Relaxed point defects in LiTlZn2S4 (I-42m)

Each is one defect in a periodic cell, named by the atoms that it adds and removes. Nearby atoms may have rearranged, and its site needn't be the most stable one. Unless it was free, the lattice is the bulk crystal's, which may come from another functional.

One S vacancy (Li6S23Tl6Zn12, charge +2), loosely relaxed in r2SCAN+rVV10:
47
Lattice="2.7402 -8.2207 -5.6186 2.7402 8.2207 -5.6186 8.2207 -2.7402 5.6186" pbc="T T T"
Zn 5.447 -2.733 -8.53
Zn 8.551 -0.407 -8.083
Zn 5.111 3.083 -8.109
S 3.996 -4.019 -7.183
S 6.866 -1.512 -7.107
S 4.031 1.383 -7.143
Tl 5.814 -5.145 -5.973
Li 2.763 -2.7 -5.65
Li 8.228 -2.751 -5.56
Tl 5.521 0.043 -5.575
Tl 10.959 -0.015 -5.559
Tl 5.466 5.47 -5.578
S 6.886 -4.083 -4.057
S 12.409 -3.99 -4.14
S 4.037 -1.426 -4.141
S 9.505 -1.435 -4.091
S 6.983 1.449 -4.119
S 4.035 4.003 -4.118
Zn 5.547 2.735 -2.852
Zn 8.25 -5.56 -2.816
Zn 10.91 -2.783 -2.827
Zn 5.429 -2.697 -2.813
Zn 2.722 -0.005 -2.849
Zn 8.229 0.006 -2.769
Zn 8.251 5.445 -2.801
S 9.65 -9.629 -1.506
S 6.76 -6.816 -1.514
S 4.169 -4.189 -1.516
S 9.632 -4.213 -1.526
S 1.338 -1.303 -1.505
S 6.763 -1.304 -1.522
S 4.212 1.275 -1.549
S 9.687 1.309 -1.503
S 6.762 4.195 -1.499
Li 10.868 5.39 -0.14
Li 5.484 -5.484 -0.022
Tl 8.207 -2.746 -0.02
Li 5.512 0.013 -0.014
Li 10.943 -0.038 -0.012
Tl 8.233 2.745 -0.021
S 9.65 -6.704 1.466
S 6.767 -4.183 1.488
S 4.231 -1.323 1.471
S 9.655 -1.318 1.489
S 6.803 1.293 1.476
Zn 8.184 -5.433 2.811
Zn 8.21 -0.041 2.757

One S vacancy (Li6S23Tl6Zn12, charge -2), loosely relaxed in r2SCAN+rVV10:
47
Lattice="2.7402 -8.2207 -5.6186 2.7402 8.2207 -5.6186 8.2207 -2.7402 5.6186" pbc="T T T"
Li 5.546 0.067 -11.035
Zn 5.452 -2.89 -8.387
Zn 8.521 -0.259 -8.214
Zn 5.249 3.038 -8.195
S 6.891 -1.417 -7.159
S 4.074 1.393 -7.168
S 4.066 -4.119 -7.064
Li 2.775 -2.74 -5.677
Li 2.83 2.804 -5.66
Li 8.231 -2.726 -5.628
Tl 5.515 0.016 -5.55
Li 8.168 2.668 -5.551
Tl 4.924 -6.016 -5.132
S 6.834 -4.102 -4.364
S 12.429 -4.052 -4.051
S 4.024 -1.425 -4.109
S 9.528 -1.412 -4.115
S 4.089 4.062 -4.106
S 6.893 1.452 -4.018
Zn 8.114 -5.405 -2.983
Zn 5.563 -2.824 -2.957
Zn 10.877 -2.759 -2.856
Zn 8.252 -0.035 -2.801
Zn 2.764 0.1 -2.791
Zn 5.377 2.758 -2.698
S 6.497 -6.555 -1.729
S 4.382 -4.386 -1.647
S 9.607 -4.23 -1.56
S 6.75 -1.336 -1.546
S 1.155 -1.044 -1.525
S 9.68 1.343 -1.51
S 6.84 4.205 -1.507
S 4.103 1.347 -1.423
Tl 8.3 -8.108 -0.299
Tl 2.818 -2.683 -0.244
Tl 8.241 -2.727 -0.029
Li 5.478 0.035 -0.049
Tl 8.232 2.754 0.031
S 6.78 -4.216 1.416
S 9.724 -1.256 1.377
S 6.798 1.287 1.509
S 9.688 -6.623 1.579
S 4.327 -1.316 1.55
Zn 8.221 -5.362 2.839
Zn 5.613 -2.773 2.821
Zn 8.314 0.001 2.811
S 7.209 -1.64 4.05

One S vacancy (Li6S23Tl6Zn12, charge -1, atomic moments summing to 0.7 μB), loosely relaxed in r2SCAN+rVV10:
47
Lattice="2.7402 -8.2207 -5.6186 2.7402 8.2207 -5.6186 8.2207 -2.7402 5.6186" pbc="T T T"
Zn 5.439 -2.854 -8.392
Zn 8.52 -0.257 -8.224
Zn 5.253 3.043 -8.208
S 6.899 -1.416 -7.179
S 4.077 1.403 -7.193
S 4.086 -4.115 -7.07
Li 2.806 -2.717 -5.717
Li 2.782 2.749 -5.667
Li 2.786 -8.177 -5.575
Li 8.153 -2.798 -5.636
Tl 5.531 0.031 -5.567
Li 8.198 2.708 -5.61
Tl 4.919 -6.023 -5.141
S 6.794 -4.143 -4.276
S 12.456 -4.034 -4.101
S 9.463 -1.474 -4.111
S 4.041 -1.416 -4.139
S 6.92 1.482 -4.057
S 4.053 4.025 -4.116
Zn 8.163 -5.413 -2.958
Zn 5.551 -2.779 -2.934
Zn 10.915 -2.771 -2.868
Zn 8.236 -0.005 -2.805
Zn 2.812 0.079 -2.794
Zn 5.409 2.737 -2.707
S 6.684 -6.682 -1.624
S 4.262 -4.216 -1.553
S 9.632 -4.206 -1.562
S 6.763 -1.315 -1.546
S 1.296 -1.196 -1.509
S 9.692 1.335 -1.531
S 6.825 4.214 -1.526
S 4.104 1.365 -1.429
Tl 8.245 -8.192 -0.064
Li 5.497 0.067 -0.085
Tl 2.75 -2.729 -0.037
Tl 8.257 -2.707 -0.042
Tl 8.242 2.768 -0.002
S 6.802 -4.191 1.433
S 9.704 -1.282 1.437
S 9.71 -6.633 1.516
S 4.301 -1.302 1.479
S 6.811 1.309 1.475
Zn 8.231 -5.386 2.817
Zn 5.582 -2.765 2.797
Zn 8.298 0.049 2.803
S 7.054 -1.496 4.057

One Li vacancy (Li5S24Tl6Zn12, charge -1), relaxed in r2SCAN+rVV10:
47
Lattice="2.7402 -8.2207 -5.6186 2.7402 8.2207 -5.6186 8.2207 -2.7402 5.6186" pbc="T T T"
Zn 5.457 -2.715 -8.44
S 4.038 -4.047 -7.138
S 6.923 -1.441 -7.113
S 4.041 1.439 -7.118
Tl 5.403 -5.545 -5.592
Li 8.221 -2.756 -5.616
Tl 5.476 -0.005 -5.611
Li 2.746 2.751 -5.619
S 3.973 -6.993 -4.145
S 6.899 -4.065 -4.123
S 12.478 -3.978 -4.147
S 4.03 -1.448 -4.106
S 9.532 -1.444 -4.112
S 6.918 1.438 -4.104
S 4.049 4.053 -4.109
Zn 5.456 -8.195 -2.828
Zn 2.773 -5.51 -2.828
Zn 8.213 -5.496 -2.818
Zn 5.477 -2.758 -2.808
Zn 11.002 -2.767 -2.837
Zn 2.707 -0.026 -2.781
Zn 8.242 0.003 -2.809
Zn 5.481 2.755 -2.795
S 9.73 -9.725 -1.474
S 6.791 -6.796 -1.5
S 4.166 -4.175 -1.497
S 9.667 -4.187 -1.525
S 6.787 -1.306 -1.519
S 1.237 -1.238 -1.469
S 4.173 1.304 -1.513
S 9.665 1.311 -1.506
S 6.799 4.182 -1.503
Tl 8.285 -8.28 -0.037
Li 5.482 -5.485 -0.005
Li 10.957 -5.499 -0.007
Tl 2.688 -2.674 -0.031
Tl 8.23 -2.747 -0.003
Li 5.484 0.004 -0.009
Tl 8.288 2.802 0.044
S 9.659 -6.791 1.513
S 6.784 -4.181 1.501
S 4.182 -1.296 1.509
S 9.666 -1.302 1.498
S 6.797 1.308 1.494
Zn 8.255 -5.454 2.832
Zn 5.51 -2.706 2.829
Zn 8.191 -0.03 2.826

One Zn vacancy (Li6S24Tl6Zn11, charge -2), loosely relaxed in r2SCAN+rVV10:
47
Lattice="2.7402 -8.2207 -5.6186 2.7402 8.2207 -5.6186 8.2207 -2.7402 5.6186" pbc="T T T"
Zn 5.5 -2.752 -8.421
S 4.05 1.478 -7.192
S 4.058 -4.055 -7.113
S 6.913 -1.446 -7.115
Tl 5.369 0.07 -5.707
Li 2.767 2.709 -5.667
Li 2.772 -8.2 -5.565
Li 8.217 -2.737 -5.632
Tl 5.395 -5.579 -5.521
S 12.38 -4.057 -4.094
S 6.932 -4.043 -4.134
S 4.065 -1.435 -4.105
S 9.523 -1.443 -4.135
S 6.907 1.434 -4.142
S 4.055 4.057 -4.142
S 3.994 -6.91 -4.037
Zn 5.433 -8.221 -2.863
Zn 8.18 -5.489 -2.805
Zn 5.478 -2.779 -2.766
Zn 2.754 -0.019 -2.797
Zn 8.23 0.007 -2.849
Zn 5.476 2.74 -2.836
Zn 10.963 -2.695 -2.75
S 4.172 -4.212 -1.582
S 9.65 -9.65 -1.471
S 6.775 -6.812 -1.512
S 9.644 -4.197 -1.509
S 1.295 -1.284 -1.487
S 6.804 -1.283 -1.515
S 4.185 1.318 -1.511
S 9.656 1.316 -1.526
S 6.782 4.173 -1.511
Li 5.455 -5.446 -0.055
Tl 2.847 -2.812 -0.1
Li 10.938 -5.504 0.04
Tl 8.219 -2.744 0.003
Li 5.471 -0.006 -0.009
Tl 8.233 2.733 0.004
Tl 8.291 -8.096 0.091
S 6.765 -4.163 1.514
S 4.179 -1.31 1.506
S 9.664 -1.297 1.513
S 6.779 1.289 1.511
S 9.704 -6.78 1.574
Zn 8.273 -5.477 2.758
Zn 5.482 -2.709 2.828
Zn 8.219 -0.009 2.844

One Zn vacancy (Li6S24Tl6Zn11, charge -1, atomic moments summing to 0.7 μB), loosely relaxed in r2SCAN+rVV10:
47
Lattice="2.7402 -8.2207 -5.6186 2.7402 8.2207 -5.6186 8.2207 -2.7402 5.6186" pbc="T T T"
Zn 5.502 -2.76 -8.422
Zn 8.19 -0.012 -8.414
S 4.119 1.459 -7.265
S 4.056 -4.058 -7.112
S 6.908 -1.455 -7.103
Tl 5.381 0.066 -5.687
Li 2.802 2.704 -5.693
Li 2.755 -2.744 -5.597
Li 8.22 -2.747 -5.619
Li 13.665 -2.743 -5.58
Tl 5.422 -5.528 -5.53
S 4.015 -6.971 -4.078
S 12.375 -4.083 -4.097
S 6.927 -4.041 -4.108
S 4.064 -1.418 -4.102
S 9.527 -1.442 -4.13
S 6.898 1.445 -4.139
S 4.052 4.046 -4.142
Zn 8.218 0.006 -2.857
Zn 8.202 -5.488 -2.801
Zn 5.477 -2.754 -2.761
Zn 10.97 -2.718 -2.768
Zn 2.747 -0.005 -2.798
Zn 5.467 2.737 -2.819
Zn 8.218 5.504 -2.782
S 4.119 -4.196 -1.63
S 9.647 -9.642 -1.484
S 6.777 -6.792 -1.497
S 9.655 -4.192 -1.498
S 1.304 -1.278 -1.475
S 6.798 -1.278 -1.509
S 4.169 1.317 -1.492
S 9.656 1.306 -1.535
S 6.781 4.17 -1.51
Li 5.428 -5.434 -0.056
Tl 2.836 -2.809 -0.069
Tl 8.225 -2.731 0.002
Li 5.469 -0.004 -0.002
Tl 8.218 2.715 0
Tl 8.281 -8.123 0.088
S 6.766 -4.164 1.51
S 4.166 -1.302 1.517
S 9.681 -1.292 1.497
S 6.777 1.282 1.518
S 9.698 -6.74 1.555
Zn 8.251 -5.463 2.803
Zn 8.233 -0.011 2.827

One Tl vacancy (Li6S24Tl5Zn12, charge -3), loosely relaxed in r2SCAN+rVV10:
47
Lattice="2.7402 -8.2207 -5.6186 2.7402 8.2207 -5.6186 8.2207 -2.7402 5.6186" pbc="T T T"
Zn 5.593 -2.647 -8.36
Zn 8.125 -0.098 -8.37
Zn 5.393 2.666 -8.351
S 4.046 -4.028 -7.152
S 4.14 1.358 -7.051
S 6.822 -1.327 -7.046
Li 8.133 -2.645 -5.674
Li 2.822 2.64 -5.656
Li 2.741 -8.216 -5.619
Tl 5.482 -5.476 -5.626
Li 2.842 -2.639 -5.589
Tl 10.928 0.024 -5.586
Li 8.133 2.644 -5.6
Tl 5.475 5.412 -5.628
S 4.157 -1.325 -4.209
S 6.84 1.35 -4.19
S 4.046 -6.904 -4.126
S 6.919 -4.031 -4.11
S 12.395 -4.04 -4.12
S 9.523 -1.445 -4.112
S 4.026 4.032 -4.101
Zn 5.383 -2.648 -2.894
Zn 2.842 -0.106 -2.888
Zn 8.145 0.084 -2.898
Zn 5.566 2.655 -2.904
Zn 8.225 -5.465 -2.822
Zn 10.977 2.717 -2.804
Zn 8.195 5.465 -2.818
Zn 11.047 -2.625 -2.738
S 9.641 -9.653 -1.518
S 6.787 -6.788 -1.55
S 4.195 -4.182 -1.538
S 9.668 -4.174 -1.527
S 1.306 -1.304 -1.506
S 6.794 -1.308 -1.508
S 4.174 1.31 -1.513
S 9.68 1.27 -1.5
S 6.753 4.188 -1.5
Tl 8.218 -2.745 -0.015
Li 5.479 -0.004 -0.028
Tl 8.262 2.776 -0.033
S 9.691 -6.758 1.474
S 6.769 -4.209 1.5
S 4.174 -1.308 1.484
S 9.653 -1.33 1.524
S 6.796 1.306 1.482
Zn 8.237 0.002 2.805

One Tl vacancy (Li6S24Tl5Zn12, charge -2, atomic moments summing to 0.7 μB), relaxed in r2SCAN+rVV10:
47
Lattice="2.7402 -8.2207 -5.6186 2.7402 8.2207 -5.6186 8.2207 -2.7402 5.6186" pbc="T T T"
Zn 5.546 -2.655 -8.397
Zn 8.151 -0.052 -8.406
Zn 5.44 2.665 -8.382
S 4.045 -4.016 -7.152
S 6.781 -1.275 -7.095
S 4.205 1.285 -7.083
Tl 5.492 -5.446 -5.628
Li 2.863 -2.62 -5.586
Li 8.111 -2.608 -5.649
Li 2.852 2.6 -5.642
Li 8.1 2.616 -5.612
Tl 5.47 5.43 -5.631
S 4.057 -6.902 -4.152
S 4.194 -1.269 -4.185
S 6.798 1.295 -4.162
S 6.921 -4.01 -4.101
S 12.391 -4.039 -4.15
S 9.538 -1.433 -4.102
S 4.032 4.035 -4.097
Zn 5.405 -2.638 -2.869
Zn 2.827 -0.073 -2.864
Zn 8.163 0.067 -2.86
Zn 5.534 2.647 -2.876
Zn 8.224 -5.461 -2.819
Zn 11.035 -2.668 -2.764
Zn 10.972 2.712 -2.804
Zn 8.193 5.46 -2.817
S 9.644 -9.656 -1.529
S 6.787 -6.786 -1.539
S 4.19 -4.171 -1.54
S 9.67 -4.176 -1.519
S 1.311 -1.307 -1.522
S 6.799 -1.308 -1.487
S 4.165 1.312 -1.493
S 9.695 1.253 -1.491
S 6.73 4.188 -1.509
Tl 8.213 -8.193 0.016
Tl 8.205 -2.763 0.003
Li 5.473 -0.004 -0.014
Tl 8.235 2.756 -0.041
S 9.707 -6.764 1.493
S 6.745 -4.236 1.504
S 4.164 -1.311 1.493
S 9.652 -1.33 1.521
S 6.787 1.307 1.487
Zn 8.238 0.006 2.801
Li 8.229 -2.734 5.596

One interstitial S atom (Li6S25Tl6Zn12, charge -2), loosely relaxed in r2SCAN+rVV10:
49
Lattice="2.7402 -8.2207 -5.6186 2.7402 8.2207 -5.6186 8.2207 -2.7402 5.6186" pbc="T T T"
Zn 5.922 -2.469 -8.571
Zn 5.405 2.733 -8.41
S 3.929 -3.114 -7.807
S 7.189 -1.41 -7.003
S 4.004 1.555 -6.957
S 3.687 -4.854 -6.733
Li 2.776 -2.868 -5.688
Tl 5.487 -0.072 -5.705
Li 8.425 -2.825 -5.625
Tl 10.945 -0.021 -5.628
Tl 5.817 -5.85 -5.179
S 4.061 4.094 -4.258
S 4.02 -1.505 -4.234
S 6.942 1.406 -4.248
S 9.56 -1.45 -4.076
S 3.783 -7.187 -3.954
S 7.14 -3.821 -4.006
S 12.829 -3.477 -4.033
Zn 2.685 -0.009 -2.994
Zn 5.458 2.671 -2.957
Zn 5.518 -2.676 -2.887
Zn 10.832 2.699 -2.876
Zn 7.966 5.332 -2.94
Zn 5.57 -8.192 -2.802
Zn 8.328 -5.409 -2.802
Zn 8.203 0.036 -2.841
Zn 11.052 -2.636 -2.731
S 4.155 1.221 -1.778
S 1.263 -1.316 -1.671
S 4.204 -4.17 -1.625
S 9.595 1.315 -1.565
S 6.652 4.058 -1.626
S 6.834 -6.721 -1.525
S 6.699 -1.198 -1.538
S 9.725 -4.109 -1.445
Tl 2.723 -2.72 -0.173
Li 5.449 -5.486 -0.096
Tl 8.119 -2.726 -0.144
Li 5.388 0.095 -0.123
Li 10.781 0.101 0.025
Tl 8.385 2.972 0.281
S 6.707 -4.186 1.4
S 4.122 -1.285 1.358
S 9.51 -1.307 1.434
S 9.619 -6.779 1.497
S 6.614 1.24 1.488
Zn 7.883 -0.229 2.717
S 6.618 -1.64 4.037
Li 8.318 -2.568 5.295

One interstitial S atom (Li6S25Tl6Zn12, charge -1, atomic moments summing to 0.7 μB), loosely relaxed in r2SCAN+rVV10:
49
Lattice="2.7402 -8.2207 -5.6186 2.7402 8.2207 -5.6186 8.2207 -2.7402 5.6186" pbc="T T T"
Zn 5.856 -2.454 -8.649
S 3.878 -3.089 -7.826
S 7.128 -1.39 -7.082
S 4.048 1.504 -7.067
S 3.577 -4.789 -6.717
Tl 5.485 -0.052 -5.694
Li 8.337 -2.756 -5.621
Tl 5.772 -5.61 -5.475
S 12.567 -3.707 -4.219
S 4.026 -1.487 -4.216
S 6.939 1.416 -4.207
S 4.098 4.066 -4.216
S 4.024 -6.989 -4.061
S 9.53 -1.426 -4.089
S 7.07 -3.884 -4.025
Zn 2.672 -0.039 -2.958
Zn 5.484 -2.684 -2.851
Zn 5.477 2.668 -2.901
Zn 8.002 5.337 -2.883
Zn 5.577 -8.163 -2.815
Zn 2.74 -5.486 -2.835
Zn 8.309 -5.429 -2.781
Zn 11.021 -2.67 -2.791
Zn 8.203 0.026 -2.824
Zn 10.871 2.723 -2.834
S 4.178 1.179 -1.709
S 4.217 -4.173 -1.581
S 1.26 -1.295 -1.599
S 6.85 -6.729 -1.516
S 9.677 -4.091 -1.462
S 6.713 -1.219 -1.529
S 9.634 1.294 -1.518
S 6.673 4.065 -1.527
Li 0.099 0.179 -0.19
Li 5.468 -5.498 -0.07
Tl 2.753 -2.712 -0.139
Tl 8.098 -2.743 -0.099
Li 5.414 0.037 -0.069
Tl 8.237 -8.232 0.007
Li 10.941 -5.525 -0.049
Li 10.893 0.03 0.012
Tl 8.319 2.812 0.137
S 4.154 -1.303 1.42
S 9.554 -1.319 1.433
S 9.625 -6.76 1.533
S 6.711 -4.203 1.45
S 6.669 1.267 1.474
Zn 7.92 -0.269 2.687
S 6.667 -1.628 4.055

One interstitial Li atom (Li7S24Tl6Zn12, charge +1), loosely relaxed in r2SCAN+rVV10:
49
Lattice="2.7402 -8.2207 -5.6186 2.7402 8.2207 -5.6186 8.2207 -2.7402 5.6186" pbc="T T T"
Zn 5.575 -2.77 -8.418
Zn 8.219 -0.012 -8.43
S 4.089 -4.084 -7.105
S 6.928 -1.434 -7.118
S 4.055 1.454 -7.126
Li 2.747 -2.736 -5.591
Li 8.215 -2.744 -5.632
Tl 5.477 0.005 -5.612
Li 8.212 2.736 -5.63
Tl 5.538 -5.571 -5.546
S 4.05 4.033 -4.151
S 4.017 -6.945 -4.107
S 12.357 -4.087 -4.088
S 6.914 -4.019 -4.122
S 4.041 -1.435 -4.11
S 9.509 -1.434 -4.149
S 6.918 1.442 -4.123
Zn 2.751 -5.468 -2.808
Zn 8.139 -5.451 -2.784
Li 10.965 -5.481 -2.833
Zn 5.466 -2.734 -2.806
Zn 10.936 -2.645 -2.8
Zn 2.742 -0.018 -2.797
Zn 8.212 -0.009 -2.844
Zn 5.468 2.734 -2.84
S 9.687 1.273 -1.556
S 9.644 -9.687 -1.499
S 6.765 -6.788 -1.507
S 4.191 -4.179 -1.512
S 9.622 -4.13 -1.487
S 1.291 -1.295 -1.501
S 6.779 -1.285 -1.516
S 4.191 1.298 -1.515
S 6.747 4.201 -1.543
Tl 8.219 2.743 -0.178
Tl 8.228 -8.205 -0.007
Tl 2.763 -2.725 -0.017
Li 5.505 0.026 0.001
Li 10.964 -0.001 -0.019
Li 10.939 5.454 0.008
Tl 8.136 -2.672 0.069
S 9.671 -6.784 1.499
S 6.767 -4.192 1.506
S 4.191 -1.274 1.488
S 9.69 -1.302 1.5
S 6.827 1.343 1.533
Zn 8.25 -5.469 2.789
Zn 5.466 -2.727 2.784
Zn 8.248 -0.089 2.842

One interstitial Zn atom (Li6S24Tl6Zn13, charge +2), loosely relaxed in r2SCAN+rVV10:
49
Lattice="2.7402 -8.2207 -5.6186 2.7402 8.2207 -5.6186 8.2207 -2.7402 5.6186" pbc="T T T"
Zn 8.046 -0.071 -8.485
Zn 5.498 -2.746 -8.441
S 4.088 -4.022 -7.103
S 6.901 -1.468 -7.107
S 4.07 1.444 -7.139
Tl 5.35 5.309 -5.794
Tl 5.546 -5.481 -5.638
Li 2.787 -2.748 -5.626
Li 8.223 -2.748 -5.641
Tl 5.457 -0.011 -5.603
Li 2.757 2.705 -5.628
Tl 10.981 -0.023 -5.341
S 4.04 -6.907 -4.173
S 6.937 -4.02 -4.122
S 12.417 -4.03 -4.116
S 4.046 -1.462 -4.108
S 9.489 -1.51 -4.076
S 6.954 1.42 -4.142
S 4.044 4.019 -4.117
Zn 8.239 -8.254 -2.887
Zn 5.497 2.687 -2.854
Zn 8.152 5.276 -2.909
Zn 2.796 -5.514 -2.8
Zn 8.308 -5.315 -2.839
Zn 10.987 -2.753 -2.77
Zn 5.5 -2.726 -2.821
Zn 2.769 -0.026 -2.815
Zn 8.199 -0.011 -2.805
S 9.59 -9.626 -1.596
S 6.884 -6.885 -1.591
S 4.247 -4.214 -1.528
S 9.71 -4.174 -1.457
S 1.282 -1.285 -1.525
S 6.794 -1.313 -1.509
S 4.192 1.29 -1.54
S 9.709 1.258 -1.545
S 6.744 4.141 -1.509
Li 5.493 0.008 -0.095
Tl 8.391 2.839 -0.147
Li 5.509 -5.546 -0.043
Tl 8.232 -2.719 -0.009
S 6.81 -4.242 1.445
S 9.744 -6.756 1.532
S 4.124 -1.37 1.453
S 9.703 -1.336 1.488
S 6.866 1.344 1.489
Zn 8.243 -5.482 2.789
Zn 8.421 0.032 2.783
Li 8.222 -2.733 5.6

One interstitial Tl atom (Li6S24Tl7Zn12, charge +3), relaxed in r2SCAN+rVV10:
49
Lattice="2.7402 -8.2207 -5.6186 2.7402 8.2207 -5.6186 8.2207 -2.7402 5.6186" pbc="T T T"
Li 5.455 -0.037 -11.172
Zn 5.663 -2.624 -8.193
S 4.167 1.323 -7.256
S 4.099 -4.093 -7.097
S 6.998 -1.283 -7.054
Li 2.922 2.506 -5.851
Li 2.734 -2.787 -5.578
Li 8.214 2.744 -5.611
Tl 5.591 -5.556 -5.545
Li 8.152 -2.621 -5.546
Tl 5.468 0.037 -5.523
Tl 10.845 0.097 -5.506
S 4.039 4.138 -4.174
S 4.02 -6.896 -4.148
S 12.322 -4.171 -4.136
S 6.988 -4.054 -4.103
S 4.051 -1.477 -4.114
S 6.96 1.459 -4.069
S 9.506 -1.444 -4.031
Zn 5.408 2.675 -2.893
Zn 5.489 -8.107 -2.835
Zn 2.771 -5.434 -2.847
Zn 5.498 -2.786 -2.825
Zn 10.93 -2.781 -2.779
Zn 2.829 -0.051 -2.773
Zn 8.272 -5.458 -2.748
Zn 8.165 -0.054 -2.749
S 6.473 4.44 -1.748
S 6.799 -6.727 -1.51
S 4.19 -4.192 -1.501
S 6.74 -1.337 -1.481
S 1.272 -1.209 -1.506
S 4.226 1.289 -1.513
S 9.703 -4.202 -1.443
S 9.495 1.441 -1.411
S 9.474 -9.753 -1.334
Tl 7.78 3.161 -0.201
Tl 8.105 -2.865 -0.059
Tl 2.846 -2.592 -0.137
Li 5.557 0.033 -0.007
Tl 9.604 1.264 1.261
S 4.166 -1.177 1.457
S 6.891 1.342 1.501
S 9.62 -6.744 1.569
S 6.734 -4.19 1.573
S 9.589 -1.371 1.552
Zn 5.446 -2.629 2.694
Zn 8.236 -5.425 2.866
Zn 8.159 -0.271 3.164

One interstitial Tl atom (Li6S24Tl7Zn12, charge +1), relaxed in r2SCAN+rVV10:
49
Lattice="2.7402 -8.2207 -5.6186 2.7402 8.2207 -5.6186 8.2207 -2.7402 5.6186" pbc="T T T"
Li 5.507 -0.006 -11.2
Zn 5.567 -2.583 -8.268
S 4.138 1.392 -7.235
S 6.976 -1.326 -7.056
S 4.065 -4.055 -7.014
Li 2.882 2.549 -5.831
Tl 5.548 -5.514 -5.569
Li 8.164 -2.678 -5.581
Tl 5.436 0.025 -5.564
Li 8.174 2.755 -5.598
Tl 10.891 0.058 -5.521
S 4.054 -6.909 -4.115
S 6.966 -4.038 -4.103
S 12.361 -3.961 -4.097
S 4.043 -1.482 -4.115
S 9.478 -1.445 -4.081
S 6.911 1.441 -4.116
S 4.221 4.154 -4.098
Zn 2.789 -5.424 -2.85
Zn 5.508 -8.137 -2.79
Zn 8.205 -5.477 -2.758
Zn 5.513 -2.748 -2.834
Zn 10.912 -2.721 -2.791
Zn 2.759 -0.119 -2.755
Zn 8.173 -0.012 -2.812
Zn 5.464 2.675 -2.835
S 9.501 1.429 -1.596
S 6.586 4.345 -1.636
S 4.22 -4.171 -1.528
S 9.67 -4.187 -1.492
S 6.761 -1.305 -1.504
S 4.169 1.286 -1.533
S 9.544 -9.725 -1.365
S 6.769 -6.731 -1.442
S 1.29 -1.327 -1.447
Tl 7.938 3.062 -0.073
Li 10.938 -5.482 0.02
Tl 8.115 -2.844 -0.048
Tl 2.895 -2.65 -0.03
Li 5.512 0.049 -0.049
Tl 9.703 1.196 1.276
S 9.649 -6.741 1.534
S 6.706 -4.183 1.538
S 4.228 -1.158 1.498
S 6.699 1.317 1.527
S 9.56 -1.549 1.591
Zn 8.207 -5.446 2.823
Zn 5.453 -2.659 2.757
Zn 8.064 -0.127 3.01

One interstitial Tl atom (Li6S24Tl7Zn12, charge +2, atomic moments summing to 0.7 μB), relaxed in r2SCAN+rVV10:
49
Lattice="2.7402 -8.2207 -5.6186 2.7402 8.2207 -5.6186 8.2207 -2.7402 5.6186" pbc="T T T"
Li 5.476 -0.02 -11.188
Zn 5.609 -2.609 -8.248
S 4.155 1.357 -7.245
S 4.087 -4.081 -7.066
S 6.977 -1.308 -7.065
Li 2.925 2.531 -5.829
Tl 5.57 -5.535 -5.56
Li 2.735 -2.772 -5.591
Li 8.151 -2.639 -5.565
Li 8.195 2.749 -5.603
Tl 5.455 0.03 -5.545
Tl 10.867 0.075 -5.513
S 4.038 -6.904 -4.133
S 12.338 -4.058 -4.111
S 6.98 -4.048 -4.104
S 4.052 -1.482 -4.113
S 9.491 -1.442 -4.05
S 6.935 1.45 -4.089
S 4.126 4.144 -4.148
Zn 5.429 2.681 -2.871
Zn 5.499 -8.127 -2.813
Zn 2.783 -5.43 -2.85
Zn 5.512 -2.769 -2.827
Zn 10.92 -2.75 -2.778
Zn 2.803 -0.083 -2.764
Zn 8.17 -0.03 -2.771
Zn 8.236 -5.47 -2.75
S 6.52 4.399 -1.698
S 6.78 -6.732 -1.475
S 4.207 -4.182 -1.514
S 9.687 -4.199 -1.464
S 1.286 -1.265 -1.478
S 6.756 -1.324 -1.487
S 4.203 1.289 -1.523
S 9.49 1.45 -1.502
S 9.506 -9.739 -1.351
Tl 2.867 -2.625 -0.084
Tl 7.831 3.137 -0.109
Tl 8.118 -2.854 -0.047
Li 5.536 0.041 -0.027
Tl 9.643 1.222 1.239
S 4.195 -1.172 1.473
S 6.787 1.323 1.525
S 9.635 -6.744 1.551
S 6.724 -4.189 1.557
S 9.583 -1.462 1.574
Zn 5.45 -2.646 2.722
Zn 8.227 -5.434 2.848
Zn 8.116 -0.198 3.088

S in place of one Li atom (Li5S25Tl6Zn12, charge +1), loosely relaxed in r2SCAN+rVV10:
48
Lattice="2.7402 -8.2207 -5.6186 2.7402 8.2207 -5.6186 8.2207 -2.7402 5.6186" pbc="T T T"
S 5.13 0.314 -10.506
Zn 5.641 -2.867 -8.297
Zn 8.333 -0.181 -8.32
Zn 5.363 2.867 -8.298
S 4.012 -4.07 -7.155
S 4.021 1.456 -7.055
S 6.952 -1.483 -7.02
Tl 5.478 -5.543 -5.727
Li 8.19 2.696 -5.683
Tl 5.474 0.008 -5.567
Li 2.739 2.785 -5.602
Li 8.209 -2.83 -5.535
S 4.02 -1.472 -4.152
S 6.807 -4.14 -4.109
S 9.53 -1.457 -4.122
S 6.941 1.446 -4.108
S 4.083 4.054 -4.132
S 3.979 -6.969 -3.858
S 12.426 -4.022 -3.837
Zn 2.701 -0.037 -2.885
Zn 8.198 -5.505 -2.825
Zn 5.435 -2.74 -2.812
Zn 8.239 -0.001 -2.826
Zn 5.508 2.748 -2.823
Zn 10.834 -2.653 -2.648
S 1.238 -1.271 -1.615
S 6.774 -1.296 -1.559
S 4.17 1.261 -1.573
S 9.728 1.31 -1.559
S 6.775 -6.816 -1.536
S 9.601 -4.21 -1.495
S 4.155 -4.147 -1.479
S 6.785 4.251 -1.54
Tl 8.264 2.77 -0.166
Tl 8.27 -8.306 -0.066
Tl 2.639 -2.634 -0.101
Li 10.949 -5.495 -0.036
Tl 8.16 -2.734 -0.011
Li 5.527 0.043 -0.042
S 9.661 -6.817 1.439
S 6.739 -4.229 1.42
S 4.162 -1.276 1.401
S 9.668 -1.304 1.424
S 6.848 1.422 1.422
Zn 8.243 -5.464 2.7
Zn 5.453 -2.752 2.655
Zn 8.239 0.027 2.662
S 6.863 -1.373 3.854
